Relaxed structures: C2/m NbAs2(001) on C2/c MgGeO3(010)

3 cells of NbAs2(001) on 1 of MgGeO3(010), with [1-10] along [001]; the film is strained by +3.5% and −2.2% in the plane and −0.1% along its normal. The learned potential PET-MAD placed the film on the substrate, for up to three pairs of terminations. DFT then relaxed up to 6 Å on each side of the interface, with the rest of the substrate held and the rest of the film rigid, and the same atoms of each slab alone.

The interface (24 As, 20 Ge, 20 Mg, 12 Nb and 60 O atoms), relaxed in r2SCAN+rVV10:
136
Lattice="5.1453 0 0 -1.7338 9.4005 0 0 0 50.4" pbc="T T F"
O 1.494 3.486 7.454
O -0.658 5.922 7.454
Mg 2.992 4.703 7.81
Ge 0.596 2.774 8.702
Ge 0.242 6.63 8.702
O 0.346 1.065 8.834
O 0.494 8.337 8.834
Mg 3.859 -0.001 9.018
O 4.032 3.38 8.964
O 1.95 6.024 8.965
O 1.437 3.389 10.223
O -0.598 6.014 10.224
Mg 1.286 0.001 10.391
O 3.015 1.11 10.431
O 2.968 8.291 10.432
Ge 3.135 2.847 10.451
Ge 2.848 6.554 10.451
Mg 0.419 4.701 11.627
O 3.886 3.601 11.779
O 2.099 5.802 11.78
O 0.393 1.098 11.887
O 0.444 8.304 11.887
Mg 3.858 -0.001 12.053
Ge 1.144 1.875 13.205
Mg 2.992 4.7 13.241
Ge -0.305 7.525 13.205
O 1.238 3.614 13.252
O -0.4 5.787 13.252
O 2.846 1.295 13.422
O 3.138 8.105 13.422
O 0.274 1.295 14.681
O 0.565 8.105 14.681
Ge 3.717 1.875 14.898
O 3.811 3.614 14.852
Mg 0.419 4.7 14.863
O 2.173 5.787 14.852
Ge 2.267 7.525 14.898
Mg 1.286 0 16.093
O 2.967 1.103 16.225
O 3.017 8.297 16.225
O 1.311 3.597 16.311
O -0.472 5.804 16.311
Mg 2.992 4.7 16.443
Ge 0.561 2.825 17.637
Ge 0.277 6.575 17.637
Mg 3.859 0 17.673
O 0.467 1.086 17.684
O 0.372 8.314 17.684
O 4.005 3.405 17.854
O 1.979 5.995 17.854
O 1.432 3.405 19.114
O -0.593 5.995 19.114
Mg 1.286 0 19.295
O 3.04 1.086 19.284
Ge 3.134 2.825 19.331
Ge 2.85 6.575 19.331
O 2.944 8.314 19.284
Mg 0.419 4.7 20.525
O 0.395 1.103 20.743
O 3.884 3.597 20.658
O 2.1 5.804 20.658
O 0.444 8.297 20.743
Mg 3.859 0 20.875
Ge 1.144 1.875 22.07
O 1.238 3.614 22.117
Mg 2.992 4.7 22.106
O -0.4 5.787 22.117
Ge -0.305 7.525 22.07
O 2.846 1.295 22.287
O 3.138 8.105 22.287
O 0.274 1.295 23.546
O 0.565 8.105 23.546
O 3.811 3.614 23.716
Mg 0.419 4.7 23.727
O 2.173 5.787 23.716
Ge 3.717 1.875 23.763
Ge 2.267 7.525 23.763
Mg -0.432 9.372 24.972
O 2.987 1.077 25.08
O 3.025 8.262 25.099
O 1.291 3.578 25.156
Mg 2.999 4.699 25.323
O -0.402 5.783 25.255
Ge 0.448 2.812 26.427
O 0.459 1.077 26.545
Ge 0.401 6.53 26.565
O 0.448 8.27 26.591
Mg 2.153 9.394 26.593
O 3.904 3.384 26.683
O 2.084 5.925 26.885
O 1.25 3.38 27.927
O 2.951 1.117 28.107
Ge 2.954 2.823 28.147
O -0.425 6.004 28.072
O 3.089 8.325 28.094
Mg -0.395 9.373 28.144
Ge 3.033 6.619 28.272
O 3.572 3.884 29.34
Mg 0.283 4.478 29.339
O 2.378 6.221 29.831
As 0.705 8.626 31.082
Nb 2.54 4.518 31.224
Nb 3.379 7.658 31.311
Nb 1.329 1.503 31.355
As 3.857 2.267 31.783
As -0.113 5.481 31.79
As 0.147 0.066 33.232
As 1.356 3.28 33.287
As 2.466 6.328 33.313
Nb 2.708 1.014 33.805
Nb 3.868 4.088 33.815
Nb -0.135 7.204 33.782
As 4.097 2.233 35.718
As 0.091 5.403 35.709
As 1.243 8.517 35.68
As 1.324 1.462 36.066
As 2.462 4.596 36.066
As 3.599 7.729 36.066
Nb 2.725 2.72 37.943
Nb 3.862 5.854 37.943
Nb -0.146 8.987 37.943
As 4.129 0.461 38.499
As 0.121 3.595 38.499
As 1.258 6.728 38.499
As 1.711 1.31 40.077
As 2.848 4.443 40.077
As -1.16 7.577 40.077
Nb 4.245 2.188 40.571
Nb 0.237 5.322 40.571
Nb 1.374 8.455 40.571
As 4.423 0.357 42.616
As 0.414 3.49 42.616
As 1.552 6.624 42.616
As 3.368 2.507 43.042
As -0.64 5.64 43.042
As 0.497 8.774 43.042

The slab of C2/c MgGeO3(010) alone (20 Ge, 20 Mg and 60 O atoms), relaxed in r2SCAN+rVV10:
100
Lattice="5.1453 0 0 -1.7338 9.4005 0 0 0 35.84" pbc="T T F"
O 1.494 3.486 6.89
O -0.658 5.922 6.889
Mg 2.992 4.703 7.245
Ge 0.596 2.774 8.138
Ge 0.242 6.63 8.138
O 0.346 1.065 8.27
O 0.494 8.337 8.269
O 4.032 3.38 8.4
O 1.95 6.024 8.401
Mg 3.859 -0.001 8.453
O 1.437 3.389 9.659
O -0.598 6.014 9.659
Mg 1.286 0.001 9.826
O 3.015 1.11 9.866
Ge 3.135 2.847 9.887
Ge 2.848 6.554 9.887
O 2.968 8.291 9.867
Mg 0.419 4.701 11.062
O 3.886 3.601 11.215
O 2.099 5.802 11.216
O 0.393 1.098 11.323
O 0.444 8.304 11.323
Mg 3.858 -0.001 11.488
Ge 1.144 1.875 12.64
Ge -0.305 7.525 12.64
O 1.238 3.614 12.687
Mg 2.992 4.7 12.676
O -0.4 5.787 12.687
O 2.846 1.295 12.857
O 3.138 8.105 12.857
O 0.274 1.295 14.117
O 0.565 8.105 14.117
Ge 3.717 1.875 14.334
O 3.811 3.614 14.287
Mg 0.419 4.7 14.298
O 2.173 5.787 14.287
Ge 2.267 7.525 14.334
Mg 1.286 0 15.528
O 2.967 1.103 15.661
O 1.311 3.597 15.746
O -0.472 5.804 15.746
O 3.017 8.297 15.661
Mg 2.992 4.7 15.878
Mg 3.859 0 17.109
O 0.467 1.086 17.12
Ge 0.561 2.825 17.073
Ge 0.277 6.575 17.073
O 0.372 8.314 17.12
O 4.005 3.405 17.29
O 1.979 5.995 17.29
O 1.432 3.405 18.549
O -0.593 5.995 18.549
Mg 1.286 0 18.73
O 3.04 1.086 18.72
O 2.944 8.314 18.72
Ge 3.134 2.825 18.766
Ge 2.85 6.575 18.766
Mg 0.419 4.7 19.961
O 3.884 3.597 20.093
O 2.1 5.804 20.093
O 0.395 1.103 20.178
O 0.444 8.297 20.178
Mg 3.859 0 20.311
Ge 1.144 1.875 21.505
Mg 2.992 4.7 21.541
Ge -0.305 7.525 21.505
O 1.238 3.614 21.552
O -0.4 5.787 21.552
O 2.846 1.295 21.722
O 3.138 8.105 21.722
O 0.274 1.295 22.982
O 0.565 8.105 22.982
Ge 3.717 1.875 23.199
O 3.811 3.614 23.152
Mg 0.419 4.7 23.163
O 2.173 5.787 23.152
Ge 2.267 7.525 23.199
Mg 1.286 0 24.357
O 2.967 1.097 24.518
O 3.017 8.304 24.518
O 1.312 3.603 24.626
O -0.473 5.798 24.626
Mg 2.992 4.7 24.771
Mg 3.859 0 26.015
O 0.443 1.111 25.977
Ge 0.562 2.849 25.954
Ge 0.277 6.551 25.954
O 0.397 8.29 25.976
O 4.008 3.393 26.179
O 1.976 6.007 26.178
Mg 1.286 -0.001 27.394
O 1.455 3.378 27.444
O -0.617 6.023 27.444
O 2.922 1.066 27.569
O 3.062 8.334 27.568
Ge 3.169 2.775 27.7
Ge 2.815 6.625 27.7
Mg 0.42 4.7 28.61
O 4.066 3.479 28.953
O 1.919 5.922 28.954

The strained slab of C2/m NbAs2(001) alone (24 As and 12 Nb atoms), relaxed in r2SCAN+rVV10:
36
Lattice="5.1453 0 0 -1.7338 9.4005 0 0 0 25.6" pbc="T T F"
As 2.985 2.446 7.021
As -1.023 5.58 7.021
As 0.114 8.714 7.022
Nb 0.299 1.607 7.371
Nb 1.436 4.741 7.371
Nb 2.573 7.874 7.371
As 1.292 3.024 9.209
As 2.43 6.157 9.209
As -1.579 9.291 9.209
Nb 2.773 0.749 9.308
Nb 3.911 3.883 9.308
Nb -0.098 7.016 9.308
As 4.059 2.056 11.259
As 0.051 5.189 11.259
As 1.188 8.323 11.259
As 1.307 1.266 11.648
As 2.445 4.4 11.648
As 3.582 7.533 11.648
Nb 2.708 2.524 13.525
Nb 3.845 5.658 13.525
Nb -0.163 8.791 13.525
As 4.112 0.265 14.081
As 0.104 3.398 14.081
As 1.241 6.532 14.081
As 1.694 1.114 15.659
As 2.831 4.247 15.659
As -1.177 7.381 15.659
Nb 4.228 1.992 16.153
Nb 0.22 5.125 16.153
Nb 1.357 8.259 16.153
As 4.405 0.161 18.198
As 0.397 3.295 18.198
As 1.534 6.428 18.198
As 3.351 2.311 18.624
As -0.657 5.444 18.624
As 0.48 8.578 18.624

The interface (24 As, 20 Ge, 20 Mg, 12 Nb and 60 O atoms), relaxed in r2SCAN+rVV10:
136
Lattice="5.1453 0 0 -1.7338 9.4005 0 0 0 50.4" pbc="T T F"
O 1.494 3.486 7.035
O -0.658 5.922 7.035
Mg 2.992 4.703 7.391
Ge 0.596 2.774 8.283
Ge 0.242 6.63 8.284
O 0.346 1.065 8.416
O 0.494 8.337 8.415
O 4.032 3.38 8.546
O 1.95 6.024 8.546
Mg 3.859 -0.001 8.599
O 1.437 3.389 9.804
O -0.598 6.014 9.805
Mg 1.286 0.001 9.972
O 3.015 1.11 10.012
Ge 3.135 2.847 10.033
Ge 2.848 6.554 10.033
O 2.968 8.291 10.013
Mg 0.419 4.701 11.208
O 3.886 3.601 11.36
O 2.099 5.802 11.362
O 0.393 1.098 11.469
O 0.444 8.304 11.469
Mg 3.858 -0.001 11.634
Ge 1.144 1.875 12.786
O 1.238 3.614 12.833
Mg 2.992 4.7 12.822
O -0.4 5.787 12.833
Ge -0.305 7.525 12.786
O 2.846 1.295 13.003
O 3.138 8.105 13.003
O 0.274 1.295 14.263
O 0.565 8.105 14.263
O 3.811 3.614 14.433
Mg 0.419 4.7 14.444
O 2.173 5.787 14.433
Ge 3.717 1.875 14.48
Ge 2.267 7.525 14.48
Mg 1.286 0 15.674
O 2.967 1.103 15.807
O 3.017 8.297 15.807
O 1.311 3.597 15.892
O -0.472 5.804 15.892
Mg 2.992 4.7 16.024
Ge 0.561 2.825 17.219
Ge 0.277 6.575 17.219
Mg 3.859 0 17.255
O 0.467 1.086 17.265
O 0.372 8.314 17.265
O 4.005 3.405 17.436
O 1.979 5.995 17.436
O 1.432 3.405 18.695
O -0.593 5.995 18.695
Mg 1.286 0 18.876
O 3.04 1.086 18.865
Ge 3.134 2.825 18.912
Ge 2.85 6.575 18.912
O 2.944 8.314 18.865
Mg 0.419 4.7 20.107
O 3.884 3.597 20.239
O 2.1 5.804 20.239
O 0.395 1.103 20.324
O 0.444 8.297 20.324
Mg 3.859 0 20.457
Ge 1.144 1.875 21.651
O 1.238 3.614 21.698
Mg 2.992 4.7 21.687
O -0.4 5.787 21.698
Ge -0.305 7.525 21.651
O 2.846 1.295 21.868
O 3.138 8.105 21.868
O 0.274 1.295 23.128
O 0.565 8.105 23.128
Ge 3.717 1.875 23.345
O 3.811 3.614 23.298
Mg 0.419 4.7 23.309
O 2.173 5.787 23.298
Ge 2.267 7.525 23.345
Mg 1.275 0.003 24.546
O 2.961 1.095 24.654
O 3.007 8.289 24.676
O 1.299 3.609 24.775
O -0.452 5.799 24.797
Mg 2.999 4.682 24.903
O 0.431 1.123 26.145
Ge 0.519 2.862 26.095
Ge 0.323 6.561 26.107
Mg 3.84 0.019 26.15
O 0.386 8.292 26.164
O 3.965 3.413 26.29
O 2.004 5.955 26.404
O 2.914 1.069 27.639
O 1.394 3.414 27.582
O -0.524 6.018 27.62
O 3.03 8.343 27.639
Mg 1.249 0.047 27.693
Ge 3.095 2.766 27.78
Ge 2.935 6.656 27.779
Mg 0.378 4.622 28.933
O 3.935 3.467 29.062
O 2.174 6.006 29.228
As 0.912 0.095 30.592
As 3.554 5.951 30.635
As 1.503 3.367 31.014
Nb -0.761 7.686 32.395
Nb 2.025 1.366 32.493
Nb 3.198 4.446 32.6
As 0.593 5.367 33.033
As 4.599 2.223 33.085
As 1.764 8.476 33.1
As 3.234 6.274 34.543
As -0.764 9.37 34.534
As 2.108 3.09 34.626
Nb 3.506 0.835 35.169
Nb -0.5 3.983 35.166
Nb 0.605 7.132 35.156
As -0.245 2.108 37.034
As 0.892 5.242 37.034
As 2.029 8.375 37.034
As 2.064 1.369 37.388
As 3.201 4.503 37.388
As -0.807 7.636 37.388
Nb 3.478 2.623 39.258
Nb -0.53 5.757 39.258
Nb 0.607 8.89 39.258
As 4.886 0.362 39.825
As 0.877 3.495 39.825
As 2.014 6.629 39.825
As 2.488 1.209 41.42
As 3.625 4.343 41.42
As -0.383 7.476 41.42
Nb -0.121 2.075 41.904
Nb 1.016 5.208 41.904
Nb 2.153 8.342 41.904
As 0.646 0.003 43.371
As 1.783 3.137 43.371
As 2.92 6.271 43.371

The strained slab of C2/m NbAs2(001) alone (24 As and 12 Nb atoms), relaxed in r2SCAN+rVV10:
36
Lattice="5.1453 0 0 -1.7338 9.4005 0 0 0 25.92" pbc="T T F"
As 2.971 6.379 6.683
As 0.65 8.958 6.851
As 1.268 3.347 7.005
Nb 3.155 4.516 8.443
Nb -0.808 7.507 8.396
Nb 2.042 1.428 8.512
As 4.571 2.289 8.969
As 0.569 5.34 9.01
As 1.864 8.453 9.067
As 3.23 6.219 10.515
As -0.769 9.379 10.484
As 2.146 3.138 10.575
Nb 3.497 0.863 11.099
Nb -0.492 3.987 11.108
Nb 0.605 7.132 11.085
As -0.236 2.116 12.976
As 0.901 5.25 12.976
As 2.038 8.383 12.976
As 2.073 1.377 13.33
As 3.21 4.511 13.33
As -0.798 7.644 13.33
Nb 3.487 2.632 15.199
Nb -0.522 5.765 15.199
Nb 0.616 8.899 15.199
As 4.894 0.37 15.767
As 0.886 3.503 15.767
As 2.023 6.637 15.767
As 2.497 1.217 17.361
As 3.634 4.351 17.361
As -0.374 7.484 17.361
Nb -0.113 2.083 17.846
Nb 1.024 5.216 17.846
Nb 2.161 8.35 17.846
As 0.654 0.012 19.313
As 1.792 3.145 19.313
As 2.929 6.279 19.313

The interface (24 As, 20 Ge, 20 Mg, 12 Nb and 60 O atoms), relaxed in r2SCAN+rVV10:
136
Lattice="5.1453 0 0 -1.7338 9.4005 0 0 0 50.4" pbc="T T F"
O 1.494 3.486 7.484
O -0.658 5.922 7.484
Mg 2.992 4.703 7.84
Ge 0.596 2.774 8.733
Ge 0.242 6.63 8.733
O 0.346 1.065 8.865
O 0.494 8.337 8.864
Mg 3.859 -0.001 9.048
O 4.032 3.38 8.995
O 1.95 6.024 8.996
O 1.437 3.389 10.254
O -0.598 6.014 10.254
Mg 1.286 0.001 10.421
O 3.015 1.11 10.461
Ge 3.135 2.847 10.482
Ge 2.848 6.554 10.482
O 2.968 8.291 10.462
Mg 0.419 4.701 11.657
O 3.886 3.601 11.81
O 2.099 5.802 11.811
O 0.393 1.098 11.918
O 0.444 8.304 11.918
Mg 3.858 -0.001 12.083
Ge 1.144 1.875 13.235
Ge -0.305 7.525 13.235
O 1.238 3.614 13.282
Mg 2.992 4.7 13.271
O -0.4 5.787 13.282
O 2.846 1.295 13.452
O 3.138 8.105 13.452
O 0.274 1.295 14.712
O 0.565 8.105 14.712
Ge 3.717 1.875 14.929
O 3.811 3.614 14.882
Mg 0.419 4.7 14.893
O 2.173 5.787 14.882
Ge 2.267 7.525 14.929
Mg 1.286 0 16.123
O 2.967 1.103 16.256
O 1.311 3.597 16.341
O -0.472 5.804 16.341
O 3.017 8.297 16.256
Mg 2.992 4.7 16.473
Mg 3.859 0 17.704
O 0.467 1.086 17.715
Ge 0.561 2.825 17.668
Ge 0.277 6.575 17.668
O 0.372 8.314 17.715
O 4.005 3.405 17.885
O 1.979 5.995 17.885
O 1.432 3.405 19.144
O -0.593 5.995 19.144
Mg 1.286 0 19.325
O 3.04 1.086 19.314
O 2.944 8.314 19.314
Ge 3.134 2.825 19.361
Ge 2.85 6.575 19.361
Mg 0.419 4.7 20.556
O 3.884 3.597 20.688
O 2.1 5.804 20.688
O 0.395 1.103 20.773
O 0.444 8.297 20.773
Mg 3.859 0 20.906
Ge 1.144 1.875 22.1
O 1.238 3.614 22.147
Mg 2.992 4.7 22.136
O -0.4 5.787 22.147
Ge -0.305 7.525 22.1
O 2.846 1.295 22.317
O 3.138 8.105 22.317
O 0.274 1.295 23.577
O 0.565 8.105 23.577
O 3.811 3.614 23.747
O 2.173 5.787 23.747
Ge 3.717 1.875 23.794
Mg 0.419 4.7 23.758
Ge 2.267 7.525 23.794
Mg -0.45 9.39 24.979
O 2.971 1.078 25.102
O 3.016 8.278 25.126
O 1.308 3.592 25.192
O -0.434 5.788 25.27
Mg 2.999 4.691 25.359
Ge 0.513 2.843 26.5
Mg 3.856 0 26.612
O 0.439 1.1 26.576
Ge 0.335 6.552 26.584
O 0.405 8.288 26.606
O 3.957 3.375 26.693
O 2.02 5.966 26.89
O 1.386 3.394 27.974
Mg 1.277 0.023 28.079
O 2.918 1.071 28.123
O -0.517 6.034 28.098
O 3.063 8.325 28.144
Ge 3.086 2.78 28.209
Ge 2.938 6.629 28.32
Mg 0.416 4.627 29.299
O 3.908 3.602 29.424
O 2.069 5.942 29.672
As 4.743 0.208 31.224
As 1.453 3.202 31.435
As 2.44 5.527 31.64
As -0.294 5.444 31.804
As 0.836 8.609 31.827
As 3.689 2.257 31.974
Nb 1.117 6.718 33.643
Nb -0.011 3.555 33.689
Nb 3.919 0.428 33.772
As 1.358 1.311 34.327
As 2.528 4.469 34.348
As 3.641 7.584 34.296
As -0.018 5.334 35.747
As 3.997 2.198 35.807
As 1.119 8.435 35.799
Nb 1.376 3.082 36.383
Nb 2.513 6.215 36.383
Nb -1.495 9.349 36.383
As 1.635 1.206 38.262
As 2.772 4.34 38.262
As -1.236 7.473 38.262
As 4 0.406 38.642
As -0.008 3.539 38.642
As 1.129 6.673 38.642
Nb 0.197 1.704 40.581
Nb 1.334 4.837 40.581
Nb 2.471 7.971 40.581
As 2.818 2.555 40.733
As 3.955 5.688 40.733
As -0.053 8.822 40.733
Nb 2.467 0.908 42.627
Nb 3.604 4.041 42.627
Nb -0.404 7.175 42.627
As 4.951 0.064 42.928
As 0.942 3.197 42.928
As 2.08 6.33 42.928

The strained slab of C2/m NbAs2(001) alone (24 As and 12 Nb atoms), relaxed in r2SCAN+rVV10:
36
Lattice="5.1453 0 0 -1.7338 9.4005 0 0 0 25.6" pbc="T T F"
As 4.764 0.161 6.973
As 0.756 3.294 6.973
As 1.893 6.428 6.973
As 3.703 2.318 7.491
As -0.305 5.452 7.491
As 0.832 8.585 7.491
Nb 3.973 0.443 9.434
Nb -0.035 3.577 9.434
Nb 1.102 6.71 9.434
As 1.372 1.33 9.979
As 2.509 4.464 9.979
As 3.647 7.597 9.979
As 4.023 2.194 11.512
As 0.015 5.327 11.512
As 1.152 8.461 11.512
Nb 1.408 3.086 12.066
Nb 2.545 6.219 12.066
Nb -1.463 9.353 12.066
As 1.666 1.21 13.945
As 2.804 4.344 13.945
As -1.205 7.477 13.945
As 4.032 0.409 14.325
As 0.024 3.543 14.325
As 1.161 6.676 14.325
Nb 0.228 1.708 16.264
Nb 1.365 4.841 16.264
Nb 2.503 7.975 16.264
As 2.849 2.558 16.416
As 3.986 5.692 16.416
As -0.022 8.825 16.416
Nb 2.498 0.911 18.31
Nb 3.636 4.045 18.31
Nb -0.373 7.178 18.31
As 4.982 0.067 18.611
As 0.974 3.201 18.611
As 2.111 6.334 18.611
